Relaxed point defects in InZnSnN3 (C222)

Each is one defect in a periodic cell, named by the atoms that it adds and removes. Nearby atoms may have rearranged, and its site needn't be the most stable one. Unless it was free, the lattice is the bulk crystal's, which may come from another functional.

N in place of one Zn atom (In12N37Sn12Zn11, charge -1), loosely relaxed in r2SCAN+rVV10:
72
Lattice="0 0 9.6022 -7.2461 -7.2658 0 7.2461 -7.2658 0" pbc="T T T"
In -2.438 -7.368 0.026
N -0.428 -10.012 0.368
N 3.673 -5.891 1.122
N 1.189 -3.662 1.135
N -1.231 -1.282 1.145
N 1.189 -13.172 1.156
N -1.296 -10.795 1.2
N -3.768 -8.547 1.209
N -1.21 -6.006 1.161
N -3.597 -3.635 1.172
N 1.503 -8.321 1.449
Sn -0.025 -2.476 2.337
Sn 0.012 -12.02 2.386
Sn 2.504 -9.709 2.436
In 0.014 -7.266 2.405
In -4.91 -7.213 2.412
In 4.797 -7.244 2.361
Sn -2.401 -4.82 2.368
Sn 2.391 -4.832 2.363
Sn -2.556 -9.641 2.459
N -1.24 -13.174 3.554
N 1.224 -10.875 3.598
N -1.227 -8.559 3.601
N -3.637 -5.95 3.581
N 1.191 -5.927 3.64
N -1.181 -3.662 3.58
N 3.56 -3.642 3.609
N 1.151 -1.308 3.567
N 3.74 -8.569 3.681
Zn 2.422 -12.061 4.794
Zn -2.443 -12.029 4.792
Zn -0.009 -9.735 4.778
In 2.422 -7.263 4.771
In -2.435 -7.24 4.799
In 7.205 -7.248 4.753
Zn 0.001 -4.803 4.818
Zn -2.327 -2.48 4.797
Zn 2.333 -2.469 4.775
N 1.189 -13.235 5.916
N -3.726 -8.559 5.878
N -3.532 -3.66 5.919
N -1.239 -10.878 5.951
N 1.217 -8.592 5.955
N -1.165 -6.009 6.001
N 3.625 -5.949 5.969
N 1.172 -3.622 5.991
N -1.194 -1.282 5.991
Sn 2.483 -9.754 7.131
Sn 0.02 -12.017 7.153
Sn -2.376 -9.56 7.155
In -0.067 -7.45 7.248
In -4.855 -7.247 7.151
In 4.843 -7.232 7.175
Sn -2.393 -4.837 7.193
Sn 2.395 -4.799 7.175
Sn -0.011 -2.447 7.213
N 1.427 -11.057 8.218
N -3.624 -10.829 8.342
N -1.209 -13.171 8.38
N 3.664 -8.566 8.362
N -3.574 -6.042 8.404
N 1.162 -6.017 8.361
N -1.208 -3.645 8.41
N 1.207 -1.273 8.405
Zn -2.473 -12.033 9.488
N -0.779 -8.934 9.52
In -0.016 -14.49 9.571
Zn 2.436 -12.043 9.566
In 2.435 -7.275 9.556
Zn -0.019 -4.849 9.57
Zn -2.422 -2.467 9.57
Zn 2.391 -2.477 9.564

N in place of one Zn atom (In12N37Sn12Zn11, charge +2, atomic moments summing to 0.8 μB), loosely relaxed in r2SCAN+rVV10:
72
Lattice="0 0 9.6022 -7.2461 -7.2658 0 7.2461 -7.2658 0" pbc="T T T"
In 2.447 -7.29 0.015
Zn -4.77 -4.826 0.02
Zn -0.006 -4.795 0.009
Zn -2.395 -2.486 0.012
In -0.01 -0.028 0.003
In -2.466 -7.25 0.083
N -1.135 -10.555 0.871
N 1.214 -13.218 1.15
N -3.741 -8.539 1.173
N -1.197 -5.974 1.198
N 3.671 -5.934 1.2
N -3.596 -3.654 1.194
N 1.191 -3.651 1.201
N -1.205 -1.322 1.214
N 1.275 -8.5 1.258
Sn 0.066 -11.994 2.317
Sn 2.456 -9.709 2.386
Sn -2.525 -9.629 2.399
In 0.018 -7.27 2.4
In 4.847 -7.264 2.407
In -4.888 -7.228 2.444
Sn -2.409 -4.813 2.431
Sn 2.401 -4.818 2.404
Sn -0.005 -2.491 2.436
N -1.194 -13.12 3.521
N -3.606 -10.897 3.593
N 1.221 -10.875 3.593
N -1.202 -8.603 3.585
N 3.67 -8.572 3.637
N -3.621 -5.985 3.641
N 1.21 -5.973 3.64
N 1.215 -1.312 3.639
N -1.195 -3.676 3.661
In -0.022 -14.495 4.758
Zn -2.412 -12.06 4.778
Zn 2.422 -12.065 4.804
Zn 0.001 -9.748 4.791
In -2.392 -7.291 4.816
In 2.42 -7.292 4.807
Zn 0.007 -4.855 4.829
Zn -2.403 -2.478 4.805
Zn 2.404 -2.478 4.815
N 1.219 -13.238 5.961
N -1.195 -10.904 6.005
N -3.589 -8.591 6.037
N 1.195 -8.618 6.015
N 3.637 -5.954 5.977
N -3.593 -3.665 5.98
N 1.198 -3.642 5.975
N -1.215 -1.278 5.957
N -1.161 -6.078 6.075
Sn 0.009 -12.104 7.195
Sn -2.486 -9.859 7.205
Sn 2.465 -9.747 7.207
In -4.847 -7.276 7.194
In 4.829 -7.272 7.185
Sn 2.35 -4.858 7.177
Sn -2.384 -4.829 7.204
Sn -0.019 -2.456 7.174
In 0.043 -7.374 7.294
N 1.346 -11.053 8.346
N -1.22 -13.228 8.425
N 3.664 -8.579 8.418
N -3.593 -6.015 8.399
N 3.54 -3.678 8.431
N -1.195 -3.639 8.409
N 1.196 -1.306 8.392
N 1.183 -6.002 8.452
N -1.134 -8.931 8.792
Zn 4.712 -4.907 9.478
N -0.502 -9.814 9.588
Zn 2.327 -2.48 9.592

N in place of one Sn atom (In12N37Sn11Zn12, charge +1), loosely relaxed in r2SCAN+rVV10:
72
Lattice="0 0 9.6022 -7.2461 -7.2658 0 7.2461 -7.2658 0" pbc="T T T"
In -2.404 -7.285 0
In 2.403 -7.285 0
Zn 4.812 -4.919 0.009
Zn -2.422 -2.463 0.002
Zn 0.079 -9.836 0.078
In -7.192 -7.23 0.054
N -5.898 -6.03 1.103
N 3.604 -10.906 1.179
N -3.547 -8.67 1.184
N 1.161 -8.564 1.196
N 3.597 -5.954 1.213
N -1.212 -5.945 1.176
N 1.182 -3.622 1.18
N -1.224 -1.285 1.203
N -0.898 -11.157 1.663
Sn 2.294 -9.826 2.343
In -4.818 -7.269 2.331
In -0.032 -7.243 2.405
In 4.84 -7.222 2.357
Sn -2.428 -4.797 2.404
Sn 2.367 -4.786 2.408
Sn -0.009 -2.451 2.415
Sn -2.388 -9.773 2.469
N -0.29 -11.768 2.748
N -0.946 -12.817 3.381
N 0.783 -11.171 3.409
N 3.568 -8.608 3.549
N -1.199 -8.569 3.639
N -3.641 -5.967 3.613
N 1.183 -5.965 3.616
N -1.212 -3.635 3.622
N 3.6 -3.646 3.634
N 1.233 -1.288 3.603
In 0.073 -14.4 4.695
Zn -2.471 -11.988 4.849
In -2.439 -7.263 4.823
In 2.388 -7.295 4.778
Zn -4.864 -4.88 4.789
Zn -0.006 -4.803 4.805
Zn -2.433 -2.448 4.76
Zn 2.399 -2.449 4.827
Zn -0.101 -9.731 4.858
N 3.592 -10.904 5.921
N -1.197 -1.211 5.867
N 1.219 -13.219 6.022
N -1.23 -10.926 6.02
N -3.623 -8.589 6.019
N 1.182 -8.624 5.96
N -1.174 -5.992 5.993
N 3.634 -5.983 5.952
N 1.209 -3.641 5.98
Sn -0.01 -2.418 7.139
Sn -0.004 -12.083 7.24
Sn 2.415 -9.757 7.194
In -4.835 -7.278 7.24
In -0.016 -7.322 7.225
In 4.84 -7.277 7.183
Sn -2.406 -4.799 7.158
Sn 2.403 -4.82 7.198
Sn -2.43 -9.748 7.254
N -1.224 -13.248 8.433
N 1.229 -10.927 8.429
N 3.626 -8.574 8.396
N -3.572 -5.979 8.374
N 1.186 -5.984 8.412
N -1.224 -3.588 8.366
N 1.202 -1.331 8.402
N -1.16 -8.674 8.499
N 3.638 -3.689 8.461
Zn -4.813 -4.875 9.601
Zn -0.025 -4.773 9.574
Zn 2.406 -2.48 9.598

N in place of one Sn atom (In12N37Sn11Zn12, charge -1), loosely relaxed in r2SCAN+rVV10:
72
Lattice="0 0 9.6022 -7.2461 -7.2658 0 7.2461 -7.2658 0" pbc="T T T"
In 0.039 -14.455 0.015
Zn 2.405 -12.064 0.023
Zn -2.404 -12.048 0.014
In -2.431 -7.289 0.027
Zn -0.008 -4.798 0.013
Zn 2.424 -2.452 0.019
Zn -0.011 -9.85 0.092
N -1.271 -10.934 1.126
N -5.883 -6.036 1.063
N 3.636 -10.872 1.186
N -3.62 -8.597 1.225
N 1.194 -8.595 1.199
N -1.204 -5.959 1.194
N 3.6 -5.971 1.16
N 1.208 -3.633 1.182
N -1.186 -1.299 1.151
In 4.709 -7.391 2.241
Sn -2.35 -9.788 2.367
Sn 2.316 -9.841 2.438
In -0.021 -7.295 2.396
In -4.829 -7.219 2.365
Sn -2.434 -4.8 2.401
Sn 2.398 -4.815 2.392
Sn -0.002 -2.463 2.385
N -0.359 -12.424 2.728
N -1.057 -13.093 3.392
N -1.209 -8.584 3.627
N 3.639 -8.572 3.593
N -3.615 -5.965 3.638
N 1.189 -5.975 3.599
N -1.203 -3.627 3.603
N 3.606 -3.638 3.602
N 1.225 -1.307 3.587
N 1.281 -10.83 3.822
Zn 2.418 -12.05 4.784
Zn 0 -9.751 4.778
In -2.415 -7.28 4.804
In 2.397 -7.297 4.776
Zn -0.002 -4.8 4.777
Zn -2.425 -2.473 4.774
Zn 2.417 -2.467 4.799
In -7.109 -7.334 4.877
Zn -2.611 -11.873 4.966
N 1.217 -13.216 6.014
N -1.241 -10.891 6.002
N -3.644 -8.573 5.996
N 1.206 -8.539 6.022
N -1.176 -5.966 5.971
N 3.602 -5.969 5.981
N -3.571 -3.624 6.003
N 1.191 -3.636 5.961
N -1.222 -1.287 5.957
Sn -0.013 -12.046 7.219
Sn 2.416 -9.747 7.18
In -0.025 -7.282 7.213
In 4.823 -7.262 7.199
Sn -2.386 -4.814 7.193
Sn 2.376 -4.8 7.211
Sn 0.003 -2.454 7.201
Sn -2.432 -9.708 7.251
In -4.81 -7.257 7.253
N -1.236 -13.231 8.392
N 1.219 -10.895 8.402
N -1.191 -8.579 8.439
N 3.637 -8.575 8.404
N -3.581 -5.957 8.403
N 1.177 -5.963 8.426
N -1.191 -3.628 8.416
N 3.585 -3.64 8.408
N 1.209 -1.314 8.403
In 2.368 -7.31 9.58
Zn -2.419 -2.482 9.585

N in place of one Sn atom (In12N37Sn11Zn12, charge -3), loosely relaxed in r2SCAN+rVV10:
72
Lattice="0 0 9.6022 -7.2461 -7.2658 0 7.2461 -7.2658 0" pbc="T T T"
In 0.001 -14.521 0.027
Zn -2.37 -12.103 0.037
Zn 2.354 -12.111 0.007
Zn -0.002 -9.754 0.006
In -2.497 -7.272 0.021
Zn 0.027 -4.849 0.029
Zn 2.417 -2.463 0.019
In 2.51 -7.326 0.064
N -1.387 -10.717 0.911
N -5.935 -6.067 1.046
N -1.2 -1.404 1.126
N 1.217 -8.6 1.184
N -3.696 -8.546 1.23
N -1.217 -5.99 1.195
N -3.644 -3.672 1.173
N 1.251 -3.703 1.191
N 3.756 -6.056 1.286
Sn -2.396 -9.742 2.317
Sn 2.346 -9.835 2.437
In -0.006 -7.312 2.387
In -4.92 -7.212 2.408
Sn 2.474 -4.863 2.404
Sn -2.446 -4.827 2.405
Sn 0.029 -2.509 2.379
In 5.028 -7.353 2.55
N -0.266 -11.841 2.78
N -1.053 -12.256 3.507
N -3.638 -10.872 3.597
N -1.209 -8.597 3.612
N 3.631 -8.628 3.571
N -3.629 -5.988 3.647
N 1.211 -5.999 3.596
N -1.202 -3.667 3.596
N 1.228 -1.365 3.63
N 1.325 -10.773 3.871
In 7.046 -7.335 4.631
Zn 2.364 -12.11 4.792
Zn 0.015 -9.711 4.83
In -2.424 -7.313 4.805
In 2.452 -7.319 4.753
Zn 0.007 -4.822 4.769
Zn -2.458 -2.523 4.777
Zn 2.408 -2.471 4.808
Zn -2.54 -11.846 4.938
N 1.077 -13.322 5.904
N -3.643 -8.597 6.015
N 1.226 -8.508 6.031
N -1.178 -5.981 5.955
N 3.66 -5.976 5.954
N -3.614 -3.685 6.002
N 1.207 -3.691 5.973
N -1.241 -1.41 6.001
N -1.226 -10.836 6.058
Sn -0.029 -12.105 7.185
Sn 2.409 -9.762 7.171
In -4.918 -7.287 7.169
In 4.843 -7.326 7.178
In 0.025 -7.23 7.223
Sn -2.407 -4.848 7.187
Sn 2.423 -4.839 7.203
Sn -0.003 -2.521 7.205
Sn -2.428 -9.701 7.306
N -3.654 -5.994 8.344
N -1.248 -13.273 8.381
N 1.193 -10.917 8.366
N 3.644 -8.623 8.399
N -1.201 -8.48 8.409
N -1.182 -3.723 8.426
N 3.584 -3.664 8.419
N 1.194 -1.364 8.396
N 1.273 -6.002 8.475
Zn -2.421 -2.542 9.592

N in place of one Sn atom (In12N37Sn11Zn12, charge +2, atomic moments summing to 0.7 μB), loosely relaxed in r2SCAN+rVV10:
72
Lattice="0 0 9.6022 -7.2461 -7.2658 0 7.2461 -7.2658 0" pbc="T T T"
In 2.396 -7.272 0.001
Zn 4.809 -4.91 0.017
Zn -2.435 -2.453 0.01
In -0.011 -0.032 0.001
Zn 0.072 -9.805 0.065
N -5.737 -6.179 0.937
N 3.595 -10.893 1.199
N -3.541 -8.677 1.172
N 1.151 -8.55 1.196
N -1.219 -5.936 1.179
N 3.592 -5.946 1.212
N 1.177 -3.617 1.182
N -1.233 -1.282 1.225
N -0.903 -11.159 1.657
Sn 2.29 -9.793 2.35
In -4.756 -7.345 2.395
In -0.035 -7.23 2.407
In 4.814 -7.219 2.363
Sn -2.428 -4.79 2.41
Sn 2.361 -4.786 2.409
Sn -0.02 -2.465 2.425
Sn -2.38 -9.773 2.47
N -0.306 -11.757 2.754
N -0.924 -12.843 3.348
N 0.792 -11.193 3.385
N -1.192 -8.571 3.637
N 3.565 -8.602 3.563
N -3.646 -5.967 3.615
N 1.178 -5.958 3.622
N -1.221 -3.634 3.638
N 3.606 -3.646 3.627
N 1.217 -1.288 3.609
In 0.065 -14.402 4.716
Zn 4.805 -9.709 4.769
In -2.425 -7.262 4.83
In 2.38 -7.285 4.783
Zn -4.848 -4.893 4.821
Zn -0.007 -4.801 4.81
Zn 2.401 -2.455 4.828
Zn -2.49 -11.985 4.861
Zn -0.105 -9.724 4.869
N 3.589 -10.902 5.932
N -1.205 -1.209 5.877
N 1.218 -13.222 6.032
N -1.227 -10.935 6.014
N -3.619 -8.592 6.01
N 1.176 -8.619 5.961
N -1.182 -5.983 6.001
N 3.627 -5.98 5.958
N 1.207 -3.636 5.981
Sn -0.017 -2.424 7.136
Sn -0.001 -12.078 7.243
Sn -2.428 -9.752 7.248
Sn 2.41 -9.743 7.195
In -4.826 -7.285 7.226
In -0.015 -7.311 7.225
In 4.83 -7.269 7.186
Sn -2.412 -4.795 7.167
Sn 2.399 -4.815 7.203
N -1.223 -13.238 8.441
N 1.225 -10.916 8.438
N 3.621 -8.566 8.403
N -3.583 -5.983 8.386
N 1.179 -5.972 8.414
N -1.234 -3.579 8.376
N 1.208 -1.334 8.398
N -1.164 -8.668 8.484
N 3.64 -3.686 8.46
In -2.387 -7.283 9.598
Zn -4.76 -4.798 9.559
Zn -0.03 -4.766 9.575
Zn 2.403 -2.494 9.594

N in place of one Sn atom (In12N37Sn11Zn12, charge -2, atomic moments summing to 0.8 μB), loosely relaxed in r2SCAN+rVV10:
72
Lattice="0 0 9.6022 -7.2461 -7.2658 0 7.2461 -7.2658 0" pbc="T T T"
Zn -2.383 -12.128 0.03
Zn 2.353 -12.119 0.018
In -7.232 -7.259 0.038
In -2.492 -7.261 0.009
Zn 0.021 -4.847 0.018
Zn 2.407 -2.47 0.008
In 2.512 -7.327 0.062
N -1.371 -10.726 0.955
N -5.957 -6.043 1.089
N -1.198 -1.4 1.138
N -3.679 -8.563 1.209
N 1.21 -8.604 1.179
N -1.216 -5.993 1.188
N -3.634 -3.676 1.169
N 1.247 -3.704 1.181
N 3.753 -6.052 1.289
Sn 2.367 -9.823 2.409
Sn -2.43 -9.714 2.372
In -0.009 -7.309 2.384
In -4.913 -7.221 2.405
Sn 2.458 -4.862 2.402
Sn -2.437 -4.832 2.404
Sn 0.029 -2.517 2.382
In 5.024 -7.346 2.551
N -0.29 -11.683 2.768
N -1.046 -12.188 3.475
N -1.203 -8.597 3.622
N 3.622 -8.638 3.583
N -3.629 -5.99 3.641
N 1.214 -6.009 3.597
N -1.198 -3.675 3.604
N 3.599 -3.618 3.608
N 1.227 -1.363 3.625
N 1.284 -10.806 3.803
In 7.052 -7.316 4.621
Zn 2.356 -12.125 4.781
Zn 0.014 -9.711 4.841
In -2.42 -7.299 4.811
In 2.449 -7.317 4.767
Zn 0.017 -4.831 4.773
Zn -2.451 -2.529 4.781
Zn 2.395 -2.472 4.815
Zn -2.542 -11.859 4.942
N 1.079 -13.316 5.899
N -1.222 -10.845 6.049
N -3.643 -8.596 6.004
N 1.224 -8.537 6.027
N -1.168 -5.993 5.969
N 3.66 -5.98 5.966
N -3.632 -3.694 5.988
N 1.218 -3.695 5.982
N -1.236 -1.402 5.99
Sn -0.027 -12.109 7.187
Sn 2.415 -9.77 7.186
In -4.917 -7.288 7.159
In 0.025 -7.252 7.233
In 4.851 -7.329 7.184
Sn -2.412 -4.854 7.181
Sn 2.425 -4.841 7.216
Sn -0.001 -2.519 7.198
Sn -2.432 -9.7 7.28
N -3.662 -5.997 8.343
N -1.24 -13.274 8.393
N 1.191 -10.925 8.378
N 3.649 -8.626 8.403
N -1.204 -8.515 8.427
N -1.189 -3.718 8.413
N 3.612 -3.668 8.435
N 1.198 -1.36 8.394
N 1.272 -6.012 8.474
Zn 0.013 -9.744 9.583
Zn -2.402 -2.541 9.59

N in place of one In atom (In11N37Sn12Zn12, charge +2), loosely relaxed in r2SCAN+rVV10:
72
Lattice="0 0 9.6022 -7.2461 -7.2658 0 7.2461 -7.2658 0" pbc="T T T"
Zn -2.39 -12.083 0.021
Zn -0.004 -9.727 0.005
In -2.364 -7.278 0.007
In 2.346 -7.271 0
Zn -0.018 -4.851 0.008
N 0 -0.424 0.011
Zn 2.585 -2.616 0.162
N -0.803 -0.983 0.863
N 1.18 -13.313 1.078
N -1.22 -10.888 1.188
N 3.605 -10.902 1.192
N -3.597 -8.575 1.199
N 1.163 -8.559 1.224
N -1.19 -5.973 1.229
N 3.593 -5.953 1.158
N 1.227 -3.671 1.156
Sn 0.014 -12.109 2.318
In -4.852 -7.255 2.334
In 4.892 -7.189 2.284
Sn -2.396 -9.738 2.445
Sn 2.399 -9.72 2.405
Sn -2.429 -4.811 2.402
Sn 2.429 -4.83 2.447
Sn 0.105 -2.48 2.383
In -0.02 -7.273 2.481
N 3.727 -8.538 3.505
N -1.204 -3.566 3.549
N -1.208 -13.226 3.585
N 1.197 -10.929 3.592
N -3.67 -5.959 3.601
N 1.219 -1.282 3.604
N -1.235 -8.574 3.691
N 1.199 -5.945 3.666
N 3.604 -3.62 3.655
Zn -2.404 -12.067 4.818
Zn 2.378 -12.079 4.805
Zn -0.013 -9.783 4.808
In -2.509 -7.274 4.829
In 2.491 -7.27 4.779
In 7.233 -7.252 4.806
Zn -0.015 -4.765 4.804
Zn -2.421 -2.451 4.776
Zn 2.397 -2.447 4.838
N 1.22 -8.572 5.917
N -1.224 -5.943 5.944
N 1.179 -13.235 6.038
N -1.213 -10.926 6.03
N 3.618 -10.89 5.956
N 3.645 -5.957 6.017
N -1.244 -1.28 6.008
N -3.74 -8.537 6.106
N 1.173 -3.567 6.057
In 0.001 -7.272 7.128
Sn -2.42 -9.719 7.21
Sn 2.373 -9.738 7.166
Sn -2.455 -4.832 7.165
Sn 2.4 -4.807 7.21
Sn -0.129 -2.477 7.23
Sn -0.04 -12.11 7.303
In -4.908 -7.191 7.326
In 4.833 -7.248 7.282
N 1.206 -10.893 8.426
N -1.173 -8.562 8.387
N 3.577 -8.571 8.41
N 1.162 -5.967 8.388
N 3.615 -3.632 8.42
N -1.205 -13.303 8.546
N -3.611 -5.959 8.457
N -1.254 -3.668 8.453
N 0.794 -0.982 8.752
Zn 4.63 -9.881 9.444
Zn 2.366 -12.097 9.597

N in place of one In atom (In11N37Sn12Zn12, charge -2), loosely relaxed in r2SCAN+rVV10:
72
Lattice="0 0 9.6022 -7.2461 -7.2658 0 7.2461 -7.2658 0" pbc="T T T"
Zn -2.375 -12.09 0.022
Zn 2.387 -11.939 0.015
Zn -0.062 -9.684 0.032
In -7.068 -7.23 0.135
In -2.683 -7.232 0.146
N 1.219 -13.015 1.14
N -1.289 -10.821 1.221
N 3.649 -10.808 1.184
N 1.185 -8.524 1.186
N -1.301 -5.97 1.199
N 3.653 -5.986 1.199
N 1.175 -3.756 1.159
N -1.171 -1.288 1.183
N -3.967 -8.608 1.519
N -5.194 -8.288 2.003
Sn -0.052 -2.571 2.322
Sn 0.039 -12.004 2.381
Sn 2.409 -9.681 2.407
In -0.065 -7.262 2.395
In 4.879 -7.262 2.424
Sn 2.411 -4.866 2.41
Sn -2.539 -4.824 2.445
Sn -2.46 -9.762 2.545
N -5.637 -8.719 3.222
N -1.128 -13.234 3.604
N 1.183 -10.803 3.645
N 3.637 -8.536 3.631
N 1.16 -5.982 3.622
N -3.718 -5.92 3.644
N -1.217 -3.646 3.627
N -1.244 -8.541 3.667
N 3.647 -3.782 3.678
In -6.975 -7.246 4.616
Zn -2.336 -12.146 4.844
Zn 2.431 -11.998 4.78
Zn -0.029 -9.702 4.843
In 2.39 -7.263 4.823
In -2.527 -7.199 4.768
Zn -0.033 -4.821 4.82
Zn 2.51 -2.543 4.806
Zn -2.378 -2.427 4.8
N -1.059 -1.244 5.863
N 1.249 -13.174 5.987
N -1.22 -10.892 6.031
N 3.635 -10.819 5.999
N -3.652 -8.578 5.993
N 1.141 -8.517 6.03
N -1.239 -5.959 6.017
N 3.652 -5.994 6.007
N 1.222 -3.637 5.964
Sn 0.015 -12.062 7.238
Sn -2.446 -9.721 7.236
Sn 2.407 -9.669 7.202
In 4.945 -7.271 7.166
In -4.847 -7.247 7.194
Sn -2.449 -4.776 7.209
Sn 2.415 -4.838 7.195
Sn 0.02 -2.44 7.175
In -0.104 -7.269 7.271
N 1.166 -10.788 8.411
N 3.68 -8.533 8.384
N 1.181 -5.977 8.411
N -3.701 -5.905 8.425
N 3.612 -3.667 8.447
N -1.197 -3.612 8.399
N 1.239 -1.318 8.423
N -1.164 -13.257 8.453
N -1.371 -8.508 8.539
Zn 2.308 -2.6 9.547
In 2.44 -7.263 9.585
Zn -0.075 -4.869 9.575
Zn -2.388 -2.427 9.587

N in place of one In atom (In11N37Sn12Zn12, charge +1, atomic moments summing to 0.8 μB), loosely relaxed in r2SCAN+rVV10:
72
Lattice="0 0 9.6022 -7.2461 -7.2658 0 7.2461 -7.2658 0" pbc="T T T"
Zn -2.406 -12.047 0.009
Zn 2.384 -12.041 0.007
Zn -0.01 -9.718 0.007
In -2.398 -7.274 0.008
In 2.379 -7.274 0
Zn -0.013 -4.87 0.007
Zn 2.485 -2.556 0.115
N -0.836 -1.167 0.838
N 1.244 -13.192 1.152
N -1.23 -10.864 1.195
N 3.65 -10.864 1.199
N -3.637 -8.568 1.193
N 1.176 -8.555 1.219
N -1.204 -5.981 1.226
N 3.626 -5.964 1.159
N 1.238 -3.713 1.169
In 4.963 -7.213 2.238
Sn 0.024 -12.063 2.338
In -4.88 -7.237 2.338
Sn -2.424 -9.721 2.435
Sn 2.423 -9.705 2.409
Sn -2.437 -4.82 2.413
Sn 2.451 -4.848 2.441
Sn 0.097 -2.527 2.383
In -0.023 -7.278 2.471
N 3.761 -8.525 3.5
N -1.2 -13.217 3.58
N 1.208 -10.881 3.614
N -3.675 -5.957 3.619
N -1.199 -3.601 3.573
N 1.199 -1.294 3.592
N -1.255 -8.559 3.681
N 1.209 -5.963 3.653
N 3.597 -3.615 3.652
Zn -2.403 -12.058 4.809
Zn 2.373 -12.066 4.814
Zn -0.006 -9.741 4.807
In -2.528 -7.276 4.844
In 2.509 -7.273 4.767
In 7.233 -7.253 4.805
Zn -0.006 -4.797 4.807
Zn -2.407 -2.455 4.779
Zn 2.384 -2.445 4.837
N 1.24 -8.553 5.932
N 1.17 -13.224 6.04
N -1.224 -10.877 6
N 3.623 -10.886 5.963
N -1.229 -5.96 5.955
N 3.651 -5.956 6.001
N 1.179 -3.6 6.038
N -1.222 -1.296 6.017
N -3.777 -8.523 6.117
In -0.001 -7.276 7.141
Sn -2.444 -9.706 7.207
Sn 2.401 -9.721 7.179
Sn -2.476 -4.854 7.172
Sn 2.412 -4.819 7.206
Sn -0.119 -2.527 7.228
Sn -0.047 -12.061 7.276
In 4.858 -7.239 7.272
In -4.987 -7.214 7.375
N 1.208 -10.862 8.419
N -1.193 -8.556 8.393
N 3.62 -8.57 8.419
N 1.18 -5.981 8.391
N -1.259 -3.716 8.438
N 3.576 -3.599 8.42
N -1.267 -13.193 8.461
N -3.652 -5.964 8.459
N 0.816 -1.168 8.77
Zn -2.508 -2.565 9.492
N -0.018 -0.545 9.6

N in place of one In atom (In11N37Sn12Zn12, charge -1, atomic moments summing to 0.7 μB), loosely relaxed in r2SCAN+rVV10:
72
Lattice="0 0 9.6022 -7.2461 -7.2658 0 7.2461 -7.2658 0" pbc="T T T"
Zn -2.378 -12.09 0.023
Zn 2.389 -11.946 0.021
Zn -0.065 -9.691 0.031
In -7.068 -7.228 0.138
In -2.689 -7.239 0.159
N 1.224 -13.021 1.149
N -1.295 -10.82 1.223
N 3.653 -10.809 1.184
N 1.187 -8.533 1.181
N -1.301 -5.976 1.199
N 3.65 -5.988 1.2
N 1.178 -3.751 1.159
N -1.169 -1.287 1.189
N -3.982 -8.599 1.524
N -5.207 -8.263 2.016
Sn -0.037 -2.563 2.328
Sn 0.036 -12.002 2.375
Sn 2.409 -9.687 2.408
In -0.063 -7.27 2.393
In 4.875 -7.263 2.422
Sn 2.408 -4.863 2.41
Sn -2.528 -4.818 2.446
Sn -2.474 -9.75 2.538
N -5.659 -8.679 3.247
N -1.131 -13.233 3.603
N 1.182 -10.806 3.647
N 3.636 -8.538 3.631
N 1.161 -5.986 3.618
N -3.71 -5.913 3.641
N -1.208 -3.64 3.625
N -1.24 -8.546 3.663
N 3.643 -3.777 3.675
In -6.984 -7.238 4.612
Zn -2.344 -12.141 4.842
Zn 2.433 -11.998 4.777
Zn -0.029 -9.702 4.844
In 2.385 -7.267 4.823
In -2.524 -7.203 4.758
Zn -0.032 -4.824 4.818
Zn 2.509 -2.535 4.8
Zn -2.376 -2.429 4.796
N -1.05 -1.245 5.858
N 1.252 -13.182 5.984
N -1.22 -10.893 6.031
N 3.639 -10.822 6
N -3.647 -8.579 5.994
N 1.142 -8.519 6.036
N -1.238 -5.964 6.017
N 3.65 -5.998 6.006
N 1.227 -3.638 5.958
Sn 0.014 -12.067 7.234
Sn -2.448 -9.725 7.236
Sn 2.408 -9.673 7.202
In 4.946 -7.272 7.165
In -4.84 -7.249 7.198
Sn -2.444 -4.779 7.209
Sn 2.412 -4.84 7.193
Sn 0.027 -2.446 7.173
In -0.107 -7.274 7.274
N 1.168 -10.798 8.408
N 3.684 -8.534 8.381
N 1.181 -5.98 8.411
N -3.695 -5.908 8.428
N 3.61 -3.671 8.441
N -1.196 -3.608 8.395
N 1.237 -1.315 8.419
N -1.164 -13.259 8.451
N -1.377 -8.512 8.543
Zn 2.309 -2.597 9.547
In 2.441 -7.266 9.585
Zn -0.074 -4.866 9.576
Zn -2.383 -2.425 9.59
